Computed properties of Ga2AsTe (P63/mmc)

Ga2AsTe was modelled from Sc2AsTe (P63/mmc; itself a constructed crystal) by replacing Sc by Ga.

Method
Our DFT code relaxed the cell in PBEsol, with our DFT code's soft PAW datasets, plane waves to 420 eV, Gaussian smearing of 0.1 eV. A copy was also relaxed with the hybrid HSE06 (our DFT code), the machine-learned potential MACE-MPA-0 and r2SCAN (our DFT code).

Computing times, on virtual CPUs of a shared AMD EPYC server
Method | k-points | One run
PBEsol (our DFT code) | 12×12×3 | 36 s on 1 CPU
r2SCAN (our DFT code) | 12×12×3 | 30 s on 1 CPU
MS0 (VASP) | 12×12×3 | not given
HSE12 (our DFT code) | 10×10×3 | 34 s on 8 CPUs
HSE06 (our DFT code) | 10×10×3 | 37 s on 8 CPUs
HSE06 (VASP) | 7×7×2 | not given
MACE-MPA-0 | n/a | under 1 s on 1 CPU
One run is the wall time to compute the 8-atom cell from scratch, at fixed geometry with those k-points, plus any analysis of its bands, orbitals and charges, which differs between methods.

A machine-learned potential finds that this structure, once disturbed, distorts and gains at least 56 meV per atom. HSE06 tends to make a metal's bands too wide and its moments too large, so a GGA is often nearer to measurement. The density of states is a broadened average over interpolated bands, and can be 20% or more from the value at the Fermi level itself.

Properties
Formation energy (eV/atom): PBEsol gives −0.141, HSE06 gives −0.150, MACE-MPA-0 gives −0.157, r2SCAN gives −0.134
Volume per atom (Å³): PBEsol gives 21.33, HSE06 gives 21.73, MACE-MPA-0 gives 22.40, r2SCAN gives 21.83
Bulk modulus (GPa): PBEsol gives 69, MACE-MPA-0 gives 58
Density of states at E_F (states/eV per atom): PBEsol gives 0.39, HSE06 gives 0.30, r2SCAN gives 0.36
Shear modulus (GPa): PBEsol gives 17, MACE-MPA-0 gives 20
Debye temperature from elasticity (K): PBEsol gives 193, MACE-MPA-0 gives 209

It has no band gap in PBEsol, and the states at the Fermi level are mainly Te p and As p. It has none in HSE12 or HSE06 either. With 15×15×4 k-points in place of 12×12×3, PBEsol gives a density of states at E_F of 0.45 states/eV per atom.

Stability
At 0 K, PBEsol finds no imaginary vibration at the zone centre, though r2SCAN finds almost no stiffness against one strain.

Structure
Hexagonal, P63/mmc (No. 194), with a = 3.868 Å, c = 13.171 Å
Ga 4f (2/3, 1/3, 0.1082)
As 2a (0, 0, 0)
Te 2c (1/3, 2/3, 1/4)